Relaxed structures from a DFT study of these cases:
- an O vacancy with added 2 H near the interface of amorphous HfO2 on amorphous InGaZn4O7
- an O vacancy near the interface of amorphous HfO2 on amorphous InGaZn4O7

They can include metastable forms and reference structures, such as a clean host or a free molecule. Learned potentials proposed many of the starting structures, and made any amorphous part.

A periodic cell (Ga11H2Hf40In11O156Zn44), relaxed in r2SCAN:
264
Lattice="11 0 0 0 11 0 0 0 26.5684" pbc="T T T"
O 4.389 8.621 0.143
O 10.955 7.12 0.553
O 2.958 6.483 0.657
In 1.475 2.519 0.847
O 6.773 8.97 0.917
O 9.719 9.497 0.875
Zn 7.339 7.11 1.11
Zn 0.16 10.786 1.05
O 6.176 5.548 1.318
Zn 5.903 1.794 1.43
O 1.307 4.483 1.479
Zn 2.862 8.369 1.452
O 1.859 9.961 1.502
O 5.167 10.981 1.528
In 7.991 10.511 1.587
O 10.861 1.576 2.023
Zn 4.425 6.013 1.968
Zn 3.325 0.059 2.159
Zn 10.168 7.928 2.179
O 7.799 1.441 2.316
O 2.628 1.86 2.478
Zn 5.539 9.145 2.503
O 5.402 3.237 2.59
O 8.901 4.122 2.674
Zn 6.925 4.363 2.697
Ga 9.301 2.358 2.774
O 8.425 7.254 2.782
O 4.246 7.8 2.876
Zn 1.474 5.173 3.229
O 3.456 5.419 3.616
O 7.049 9.955 3.583
Zn 0.987 1.837 3.716
In 3.738 3.211 3.745
O 0.114 6.504 3.652
O 10.26 9.169 3.911
O 3.992 10.574 4.013
In 9.045 5.706 4.117
Zn 5.789 0.231 4.386
O 1.721 3.522 4.446
Zn 8.208 8.682 4.448
O 9.959 1.87 4.513
O 7.092 4.874 4.626
Ga 3.633 7.051 4.596
O 2.195 8.345 4.575
Zn 10.143 10.934 4.723
Ga 0.406 7.951 4.768
O 5.031 2.053 5.039
O 1.274 0.293 5.086
Ga 2.74 10.025 5.17
Zn 6.374 3.352 5.477
O 8.268 7.192 5.669
O 5.05 7.376 5.724
Zn 1.043 4.68 5.925
O 10.045 4.95 5.857
Zn 9.56 3.057 6.102
Zn 6.525 6.131 6.099
O 8.899 10.385 6.109
O 2.371 6.083 6.275
O 6.007 10.834 6.39
Ga 1.188 1.34 6.641
O 0.089 7.929 6.573
O 7.769 2.412 6.735
Zn 4.678 1.3 6.776
Zn 5.361 8.973 6.77
Ga 7.689 0.495 6.932
O 0.454 2.979 6.923
O 5.352 4.489 6.877
O 3.291 9.483 6.886
In 9.46 6.564 7.315
O 2.857 1.122 7.401
Zn 10.191 9.547 7.375
Zn 3.71 5.287 7.466
Zn 2.002 7.65 7.546
O 0.129 0.262 7.702
O 7.621 5.525 7.983
In 6.576 3.652 8.431
O 6.347 8.344 8.379
O 5.235 2.006 8.518
Ga 2.661 10.445 8.468
O 7.713 0.256 8.744
Zn 0.643 3.869 8.719
O 10.681 5.556 8.709
O 3.524 6.893 8.838
O 9.412 8.358 8.761
O 2.607 4.137 8.867
O 1.483 9.05 8.859
Zn 3.312 2.35 9.217
Ga 0.234 0.894 9.44
Zn 4.639 8.355 9.503
Zn 5.749 0.513 9.612
In 6.72 6.459 9.62
O 4.193 10.245 9.599
O 2.039 0.765 9.825
O 10.674 2.568 9.794
In 7.73 9.326 9.817
O 5.353 4.871 10.027
In 10.97 8.902 10.328
Zn 8.256 1.339 10.385
O 7.358 3.113 10.432
In 3.313 5.501 10.425
Ga 10.233 5.908 10.428
O 10.108 10.825 10.365
O 8.4 6.111 10.901
O 6.059 7.983 10.905
O 4.039 2.099 11.059
O 0.531 7.047 11.1
O 6.901 10.949 11.083
Zn 5.556 3.325 11.374
O 8.953 8.83 11.517
In 3.316 10.995 11.53
Zn 8.409 4.26 11.665
O 10.386 4.535 11.663
Zn 10.768 2.632 11.754
O 1.563 9.815 11.914
O 2.324 4.58 12.037
O 3.717 6.892 12.068
Zn 2.129 8.015 12.147
O 9.076 1.561 12.204
Zn 9.458 10.595 12.245
Zn 2.694 2.647 12.443
Zn 8.284 7.374 12.58
Ga 5.159 7.931 12.635
O 4.684 9.73 12.588
Zn 0.678 5.53 12.869
Zn 6.372 10.715 12.928
O 0.955 1.85 13.017
O 5.134 4.004 13.173
O 3.63 0.932 13.474
O 6.54 6.973 13.47
O 8.2 4.019 13.633
Zn 3.47 5.098 13.616
O 6.437 1.588 13.674
Ga 8.181 2.157 13.725
O 1.429 7.195 13.732
Zn 1.024 10.907 13.741
O 9.5 6.648 13.938
O 10.209 9.938 13.888
Zn 6.471 5.029 14.034
Zn 10.748 8.083 14.323
O 7.168 9.552 14.289
O 2.913 3.219 14.438
O 0.117 4.47 14.405
Zn 4.07 10.258 14.61
Hf 4.748 2.239 14.67
O 4.526 8.208 14.709
O 2.16 9.755 14.919
O 9.168 1.393 15.037
Hf 1.028 2.771 15.037
Hf 9.383 5.132 15.269
O 3.141 5.779 15.424
Hf 2.564 7.726 15.406
Hf 8.738 10.268 15.396
O 0.909 0.895 15.63
Hf 6.539 7.776 15.558
O 7.314 5.761 15.654
O 4.794 0.689 15.999
O 5.137 3.763 16.036
H 10.24 3.189 16.061
O 0.642 7.809 16.146
H 8.176 3.768 16.218
O 8.443 8.281 16.16
O 7.625 0.45 16.63
O 10.274 9.897 16.614
O 1.818 3.379 16.844
Hf 1.302 10.303 16.887
O 5.398 6.575 17.011
O 5.879 9.101 16.998
Hf 8.918 2.12 17.099
Hf 3.395 4.667 17.101
O 9.773 5.902 17.079
O 2.898 8.786 17.177
Hf 6.596 4.745 17.427
Hf 10.13 7.93 17.471
Hf 5.881 0.071 17.651
O 1.953 0.715 18.102
O 10.166 0.986 18.221
O 7.38 2.905 18.203
Hf 4.469 7.963 18.175
O 10.217 3.487 18.309
O 2.977 6.238 18.317
Hf 0.925 2.334 18.543
O 4.898 4.298 18.502
O 0.402 9.307 18.635
O 7.66 5.86 18.768
O 8.79 8.651 18.927
O 4.709 9.916 18.948
O 7.432 0.229 19.077
O 5.133 1.544 19.195
Hf 9.545 5.138 19.242
O 0.192 6.717 19.226
O 2.306 3.817 19.263
Hf 9.32 10.608 19.552
O 5.615 7.452 19.827
Hf 4.186 3.265 20.104
Hf 1.808 5.688 20.089
Hf 7.198 2.007 20.267
Hf 7.652 7.711 20.297
Hf 1.098 8.856 20.412
Hf 4.372 0.008 20.548
O 0.613 2.021 20.531
O 8.56 3.7 20.472
O 2.716 7.581 20.622
O 2.399 10.369 20.583
O 8.976 1.171 20.787
O 10.906 4.688 20.811
O 8.953 6.435 20.981
O 10.853 10.381 21.04
O 5.898 3.42 21.113
O 3.341 1.704 21.172
O 3.576 5.032 21.199
O 8.34 9.54 21.287
O 6.156 0.564 21.447
Hf 9.975 2.775 21.581
Hf 4.687 7.374 21.668
Hf 1.577 0.776 21.856
O 4.705 9.463 21.865
O 10.96 7.987 22.045
O 6.694 8.005 22.166
O 1.405 5.94 22.323
Hf 10.199 5.91 22.505
O 5.758 5.888 22.638
O 7.87 2.522 22.71
Hf 6.576 10.064 22.717
Hf 9.887 9.867 22.846
O 1.729 3.235 22.939
O 10.826 1.168 22.957
Hf 6.56 4.065 22.973
O 1.601 9.733 22.991
Hf 2.943 4.671 23.143
O 10.295 3.942 23.244
O 3.574 7.309 23.362
O 8.269 5.48 23.467
Hf 1.54 7.714 23.454
O 4.626 3.488 23.629
O 8.282 10.876 23.57
O 2.379 0.993 23.783
O 8.853 8.245 23.767
Hf 7.102 7.086 24.09
O 5.722 0.599 24.239
Hf 0.521 2.485 24.497
O 10.968 6.728 24.483
O 6.05 8.899 24.509
Hf 7.765 1.507 24.664
O 10.769 9.686 24.746
Hf 4.065 1.892 24.858
Zn 9.126 4.144 24.932
O 2.463 5.684 24.856
O 7.174 3.575 24.989
Hf 1.835 10.44 24.998
O 9.544 2.094 25.145
O 5.596 6.122 25.255
O 2.147 8.424 25.276
Hf 3.911 7.173 25.472
O 2.387 2.927 25.575
Hf 9.85 8.102 25.646
O 3.657 0.033 25.773
O 10.978 4.116 25.763
O 8.183 7.017 25.912
O 0.821 0.886 26.055
Hf 5.554 10.189 26.07
O 7.276 0.392 26.329
Zn 5.901 4.406 26.269
O 5.093 2.612 26.392
Hf 1.099 5.649 26.41

A periodic cell (Ga11H2Hf40In11O156Zn44), relaxed in r2SCAN:
264
Lattice="11 0 0 0 11 0 0 0 26.5684" pbc="T T T"
O 4.375 8.623 0.122
O 10.939 7.124 0.55
O 2.944 6.479 0.649
In 1.497 2.51 0.85
O 6.764 8.976 0.908
O 9.713 9.504 0.878
Zn 7.342 7.117 1.123
Zn 0.155 10.79 1.06
O 6.177 5.555 1.321
Zn 5.895 1.803 1.434
O 1.29 4.475 1.469
Zn 2.862 8.371 1.453
O 1.86 9.967 1.493
O 5.17 10.985 1.528
In 7.983 10.517 1.585
O 10.87 1.58 2.022
Zn 4.421 6.013 1.964
Zn 3.327 0.055 2.167
Zn 10.165 7.93 2.186
O 7.803 1.447 2.311
O 2.638 1.861 2.483
Zn 5.548 9.141 2.514
O 5.395 3.255 2.576
O 8.902 4.124 2.687
Zn 6.926 4.37 2.711
Ga 9.306 2.36 2.78
O 8.425 7.256 2.788
O 4.246 7.801 2.865
Zn 1.471 5.164 3.224
O 3.453 5.423 3.612
O 0.119 6.498 3.65
O 7.059 9.952 3.579
Zn 0.994 1.841 3.722
In 3.749 3.217 3.756
O 10.284 9.163 3.904
O 4 10.572 4.013
In 9.045 5.712 4.132
Zn 5.801 0.234 4.379
O 1.73 3.525 4.449
O 9.979 1.869 4.514
Zn 8.229 8.708 4.49
O 7.091 4.878 4.636
Ga 3.646 7.048 4.598
O 2.208 8.339 4.575
Zn 10.176 10.929 4.715
Ga 0.42 7.94 4.769
O 5.051 2.058 5.031
O 1.286 0.289 5.095
Ga 2.754 10.018 5.178
Zn 6.398 3.352 5.51
O 8.286 7.192 5.684
O 5.071 7.37 5.712
Zn 1.059 4.681 5.937
O 10.061 4.95 5.865
Zn 9.581 3.058 6.115
Zn 6.542 6.126 6.126
O 8.917 10.355 6.079
O 2.39 6.077 6.299
O 6.03 10.826 6.375
O 0.103 7.918 6.572
Ga 1.198 1.341 6.651
O 7.794 2.399 6.715
Zn 4.692 1.288 6.759
Zn 5.38 8.967 6.762
Ga 7.721 0.487 6.907
O 0.48 2.989 6.941
O 5.366 4.482 6.905
O 3.321 9.474 6.885
In 9.482 6.556 7.336
O 2.872 1.108 7.39
Zn 10.232 9.552 7.371
Zn 3.724 5.28 7.499
Zn 2 7.623 7.58
O 0.101 0.3 7.711
O 7.644 5.51 7.984
O 6.362 8.316 8.367
O 5.254 1.977 8.501
In 6.572 3.639 8.48
Ga 2.687 10.434 8.464
O 7.758 0.242 8.71
Zn 0.681 3.875 8.747
O 10.71 5.555 8.737
O 9.445 8.372 8.755
O 1.469 9.069 8.828
O 2.645 4.12 8.898
O 3.53 6.861 8.889
Zn 3.35 2.33 9.213
Ga 0.258 0.929 9.45
Zn 5.799 0.462 9.54
Zn 4.661 8.329 9.493
In 6.748 6.423 9.634
O 4.217 10.221 9.587
O 2.063 0.75 9.816
O 10.715 2.599 9.847
In 7.761 9.305 9.769
O 5.423 4.821 10.073
In 10.983 8.951 10.342
Zn 8.302 1.298 10.437
O 7.424 3.066 10.421
O 10.127 10.893 10.412
In 3.402 5.428 10.479
Ga 10.305 5.902 10.472
O 8.454 6.099 10.896
O 6.081 7.95 10.899
O 4.07 2.075 11.047
O 6.935 10.886 11.014
O 0.555 7.099 11.084
Zn 5.708 3.057 11.539
O 8.984 8.872 11.504
In 3.352 10.991 11.526
Zn 8.45 4.229 11.65
O 10.444 4.542 11.736
Zn 10.705 2.592 11.823
O 1.61 9.773 11.903
O 2.324 4.568 12.092
O 3.751 6.845 12.124
Zn 2.12 7.935 12.127
Zn 9.404 10.644 12.278
O 9.025 1.595 12.352
Zn 2.763 2.641 12.423
Zn 8.305 7.399 12.513
Ga 5.183 7.926 12.617
O 4.701 9.711 12.57
Zn 6.386 10.718 12.858
O 1.019 1.814 12.978
Zn 0.661 5.434 13.016
O 6.346 1.666 13.199
O 5.155 4.058 13.202
O 3.688 0.945 13.483
O 6.599 7.041 13.476
O 8.227 4.121 13.599
Zn 3.501 5.127 13.644
O 1.427 7.132 13.746
Zn 1.073 10.878 13.672
Ga 8.009 2.262 13.925
O 9.572 6.711 13.853
O 10.246 9.978 13.889
Zn 6.518 5.101 13.959
Zn 10.804 8.142 14.295
O 7.177 9.639 14.284
O 2.996 3.203 14.421
O 10.993 4.292 14.617
Zn 4.094 10.293 14.575
Hf 4.904 2.304 14.663
O 4.546 8.207 14.709
O 2.184 9.755 14.881
Hf 1.169 2.692 14.97
O 9.245 1.528 15.147
Hf 9.335 5.298 15.229
H 6.891 2.614 15.294
Hf 2.595 7.735 15.394
Hf 8.779 10.282 15.388
O 3.063 5.774 15.46
O 0.928 0.882 15.638
Hf 6.534 7.816 15.565
O 7.287 5.753 15.662
O 4.87 0.714 15.959
O 4.975 3.839 16.127
O 0.659 7.893 16.137
O 8.473 8.3 16.103
H 8.498 3.802 16.244
O 7.625 0.369 16.631
O 10.275 9.941 16.669
O 1.8 3.314 16.819
Hf 1.314 10.274 16.866
O 5.394 6.629 17.003
O 5.883 9.123 17.009
Hf 8.772 2.083 17.123
Hf 3.318 4.652 17.137
O 9.764 5.98 17.053
O 2.922 8.804 17.152
Hf 6.508 4.77 17.421
Hf 10.158 7.96 17.496
Hf 5.86 0.084 17.643
O 10.223 3.5 18.027
O 1.916 0.695 18.106
O 7.267 2.938 18.148
Hf 4.458 7.974 18.185
O 10.095 1.026 18.274
O 2.956 6.286 18.348
Hf 0.88 2.309 18.504
O 4.858 4.391 18.559
O 0.46 9.275 18.647
O 7.659 5.857 18.736
O 8.778 8.669 18.918
O 4.694 9.938 18.954
O 7.419 0.302 19.063
Hf 9.547 5.112 19.144
O 5.106 1.569 19.207
O 2.28 3.837 19.208
O 0.152 6.682 19.171
Hf 9.285 10.626 19.574
O 5.602 7.454 19.831
Hf 4.163 3.294 20.107
Hf 1.78 5.702 20.07
Hf 7.173 2.022 20.294
O 8.607 3.627 20.329
Hf 7.643 7.698 20.282
O 0.581 2.034 20.508
Hf 1.108 8.906 20.452
Hf 4.364 0.039 20.556
O 2.396 10.415 20.613
O 2.686 7.592 20.663
O 10.886 4.676 20.751
O 8.93 1.144 20.853
O 8.93 6.399 20.94
O 10.828 10.406 21.036
O 5.886 3.462 21.105
O 3.329 1.738 21.182
O 3.517 5.01 21.214
O 8.311 9.538 21.28
O 6.142 0.581 21.462
Hf 9.954 2.772 21.573
Hf 4.669 7.394 21.677
Hf 1.565 0.832 21.866
O 4.706 9.475 21.86
O 10.929 7.988 22.03
O 6.688 7.995 22.158
O 1.36 5.924 22.318
Hf 10.172 5.914 22.47
O 5.715 5.902 22.642
O 7.843 2.58 22.672
Hf 6.587 10.05 22.702
O 1.669 3.184 22.912
Hf 9.886 9.893 22.857
O 10.806 1.17 22.968
Hf 6.503 4.09 22.985
O 1.538 9.731 22.98
Hf 2.872 4.635 23.14
O 10.261 3.96 23.216
O 3.551 7.336 23.366
Hf 1.513 7.704 23.448
O 8.24 5.504 23.452
O 8.269 10.912 23.549
O 4.577 3.49 23.622
O 2.397 0.97 23.777
O 8.822 8.289 23.778
Hf 7.087 7.103 24.102
O 5.703 0.626 24.247
Hf 0.471 2.49 24.517
O 10.932 6.747 24.469
O 6.049 8.925 24.495
Hf 7.727 1.518 24.657
O 2.421 5.693 24.835
O 10.743 9.715 24.76
Hf 4.051 1.888 24.863
Zn 9.091 4.175 24.908
O 7.141 3.585 24.98
Hf 1.817 10.441 24.994
O 9.506 2.116 25.14
O 5.579 6.131 25.255
O 2.116 8.428 25.269
Hf 3.884 7.169 25.465
O 2.354 2.944 25.551
Hf 9.834 8.117 25.647
O 10.938 4.143 25.738
O 3.638 0.04 25.789
O 8.171 7.021 25.911
O 0.805 0.898 26.049
Hf 5.54 10.196 26.072
O 7.271 0.4 26.319
Zn 5.885 4.415 26.284
O 5.067 2.624 26.398
Hf 1.075 5.65 26.411

A periodic cell (Ga11H2Hf40In11O156Zn44, charge +2), relaxed in r2SCAN:
264
Lattice="11 0 0 0 11 0 0 0 26.5684" pbc="T T T"
O 4.393 8.617 0.123
O 10.93 7.132 0.548
O 2.951 6.474 0.652
In 1.509 2.516 0.853
O 6.766 8.982 0.924
O 9.717 9.514 0.867
Zn 7.34 7.123 1.126
Zn 0.159 10.801 1.056
O 6.179 5.56 1.306
O 1.884 9.984 1.412
Zn 5.889 1.815 1.455
O 1.286 4.475 1.484
Zn 2.874 8.376 1.46
O 5.181 10.994 1.523
In 7.986 10.524 1.59
O 10.873 1.584 2.013
Zn 4.426 6.004 1.976
Zn 3.333 0.059 2.16
Zn 10.16 7.938 2.19
O 7.803 1.463 2.28
O 2.639 1.859 2.484
Zn 5.545 9.148 2.535
O 5.382 3.274 2.58
O 8.903 4.135 2.669
Zn 6.928 4.374 2.697
Ga 9.307 2.37 2.762
O 8.42 7.263 2.791
O 4.242 7.801 2.864
Zn 1.463 5.17 3.24
O 3.445 5.424 3.613
O 0.109 6.509 3.65
O 7.058 9.967 3.587
Zn 0.985 1.838 3.722
In 3.737 3.219 3.763
O 10.264 9.173 3.915
O 3.999 10.56 4.004
In 9.048 5.708 4.126
Zn 5.791 0.236 4.397
O 1.719 3.521 4.45
O 9.957 1.873 4.502
Zn 8.209 8.684 4.463
O 7.096 4.872 4.626
Ga 3.627 7.05 4.596
O 2.193 8.346 4.568
Zn 10.139 10.939 4.72
Ga 0.406 7.949 4.774
O 5.035 2.054 5.041
O 1.281 0.296 5.093
Ga 2.743 10.023 5.171
Zn 6.378 3.355 5.483
O 8.276 7.189 5.682
O 5.055 7.378 5.706
Zn 1.048 4.672 5.935
O 10.054 4.948 5.867
Zn 9.565 3.054 6.101
Zn 6.528 6.134 6.092
O 8.902 10.392 6.114
O 2.377 6.076 6.281
O 6.01 10.836 6.396
O 0.095 7.923 6.582
Ga 1.193 1.332 6.654
O 7.774 2.408 6.748
Zn 5.371 8.974 6.745
Zn 4.682 1.301 6.782
Ga 7.691 0.492 6.95
O 0.455 2.97 6.937
O 5.37 4.494 6.891
O 3.294 9.481 6.887
In 9.476 6.55 7.33
O 2.863 1.123 7.421
Zn 10.19 9.544 7.363
Zn 3.718 5.276 7.469
Zn 1.997 7.635 7.555
O 0.142 0.249 7.725
O 7.651 5.495 7.993
In 6.609 3.626 8.424
O 6.357 8.322 8.352
O 5.248 2.005 8.525
Ga 2.664 10.435 8.47
Zn 0.642 3.863 8.726
O 7.705 0.251 8.766
O 10.689 5.551 8.753
O 3.522 6.864 8.844
O 9.411 8.37 8.764
O 2.608 4.12 8.889
O 1.499 9.035 8.88
Zn 3.317 2.33 9.211
Zn 4.64 8.337 9.437
Ga 0.241 0.895 9.455
Zn 5.762 0.513 9.624
In 6.735 6.433 9.602
O 4.209 10.229 9.598
O 2.042 0.74 9.848
O 10.671 2.568 9.824
In 7.716 9.322 9.8
O 5.366 4.855 10.057
In 10.951 8.907 10.309
In 3.312 5.473 10.436
O 10.103 10.856 10.41
Zn 8.282 1.318 10.456
O 7.383 3.08 10.453
Ga 10.26 5.886 10.48
O 8.412 6.087 10.913
O 6.068 7.972 10.862
O 4.055 2.062 11.054
O 0.508 7.077 11.13
O 6.91 10.961 11.122
Zn 5.564 3.295 11.351
O 8.936 8.837 11.514
In 3.334 10.947 11.517
Zn 8.406 4.237 11.675
O 10.394 4.522 11.747
Zn 10.761 2.599 11.771
O 1.58 9.775 11.952
O 2.301 4.548 12.07
O 3.704 6.854 12.085
Zn 2.078 7.936 12.166
Zn 9.414 10.579 12.263
O 9.096 1.547 12.369
Zn 2.721 2.612 12.415
Zn 8.261 7.367 12.535
Ga 5.165 7.901 12.542
O 4.704 9.689 12.606
O 0.985 1.794 12.994
Zn 0.654 5.413 13.003
Zn 6.38 10.74 12.966
O 5.111 3.911 13.188
O 6.511 6.939 13.419
O 3.715 0.894 13.465
O 8.172 4.079 13.647
Zn 3.454 5.043 13.632
Zn 1.056 10.827 13.694
O 1.412 7.094 13.781
O 6.567 1.567 13.856
Ga 8.29 2.229 13.908
O 9.486 6.691 13.932
O 10.184 9.932 13.924
Zn 6.429 5.016 13.957
Zn 10.793 8.076 14.322
O 7.127 9.467 14.28
O 2.89 3.14 14.427
O 10.988 4.354 14.601
Zn 4.054 10.198 14.573
Hf 4.771 2.201 14.679
O 4.505 8.151 14.759
O 2.164 9.672 14.9
Hf 1.025 2.654 14.99
O 9.448 1.986 15.331
Hf 9.283 5.231 15.25
O 3.108 5.705 15.44
Hf 2.572 7.665 15.446
Hf 8.732 10.083 15.403
Hf 6.47 7.733 15.499
O 0.945 0.798 15.602
O 7.224 5.752 15.624
O 4.8 0.611 16.006
O 5.068 3.696 16.099
O 8.44 8.226 16.135
O 0.641 7.867 16.182
O 7.638 0.441 16.413
H 8.172 3.832 16.41
O 10.24 9.906 16.684
O 1.775 3.285 16.811
Hf 1.3 10.243 16.88
O 5.351 6.555 17.026
O 5.918 9.032 16.996
Hf 3.339 4.59 17.121
O 9.736 5.941 17.067
O 2.909 8.784 17.2
Hf 8.761 2.041 17.298
Hf 6.543 4.79 17.437
Hf 10.137 7.922 17.524
Hf 5.936 10.946 17.528
O 10.19 3.474 18.049
O 1.944 0.674 18.088
Hf 4.434 7.91 18.209
O 10.194 0.992 18.28
O 7.179 2.926 18.287
O 2.943 6.239 18.282
H 5.678 2.249 18.508
Hf 0.912 2.283 18.498
O 4.852 4.313 18.546
O 0.368 9.309 18.704
O 7.664 5.844 18.757
O 7.567 0.445 18.901
O 8.728 8.678 18.895
O 4.774 9.927 18.925
O 5.086 1.619 19.011
O 2.284 3.847 19.203
Hf 9.56 5.114 19.164
O 0.157 6.698 19.157
Hf 9.37 10.586 19.577
O 5.613 7.44 19.834
Hf 1.77 5.706 20.054
Hf 4.127 3.382 20.191
Hf 7.651 7.708 20.301
Hf 7.281 2.039 20.403
O 8.671 3.641 20.371
O 0.665 2.029 20.507
Hf 1.13 8.892 20.463
Hf 4.382 10.975 20.527
O 2.738 7.591 20.566
O 2.424 10.399 20.581
O 10.941 4.681 20.73
O 9.029 1.142 20.85
O 8.963 6.415 20.938
O 3.402 1.71 21.126
O 5.905 3.459 21.092
O 10.887 10.416 21.063
O 3.528 5.054 21.218
O 8.353 9.545 21.252
O 6.176 0.54 21.353
Hf 10.07 2.779 21.57
Hf 4.677 7.395 21.681
Hf 1.616 0.804 21.876
O 4.686 9.496 21.86
O 10.954 8.01 22.034
O 6.684 8.04 22.157
O 1.375 5.956 22.308
Hf 10.178 5.935 22.495
O 7.811 2.551 22.624
O 5.753 5.915 22.597
Hf 6.579 10.081 22.726
O 1.694 3.208 22.898
Hf 9.893 9.902 22.855
O 10.853 1.188 22.954
Hf 6.523 4.104 22.986
O 1.628 9.732 22.978
O 10.28 3.978 23.203
Hf 2.87 4.674 23.173
O 3.549 7.304 23.357
O 8.254 5.514 23.453
Hf 1.513 7.721 23.48
O 8.278 10.926 23.526
O 4.584 3.52 23.604
O 2.42 0.989 23.778
O 8.829 8.302 23.767
Hf 7.098 7.118 24.1
O 5.726 0.629 24.184
Hf 0.507 2.489 24.52
O 10.919 6.752 24.463
O 6.051 8.933 24.489
Hf 7.738 1.52 24.662
O 10.785 9.698 24.73
O 2.399 5.71 24.849
Hf 4.08 1.906 24.854
Zn 9.12 4.173 24.91
O 7.171 3.589 24.956
Hf 1.86 10.448 25.013
O 9.529 2.116 25.102
O 5.585 6.121 25.221
O 2.143 8.432 25.283
Hf 3.892 7.163 25.479
O 2.39 2.954 25.553
O 10.961 4.136 25.734
Hf 9.833 8.135 25.654
O 3.678 0.056 25.774
O 8.165 7.046 25.906
O 0.824 0.91 26.033
Hf 5.557 10.188 26.088
O 7.296 0.375 26.288
Zn 5.914 4.421 26.275
O 5.126 2.615 26.375
Hf 1.074 5.653 26.442
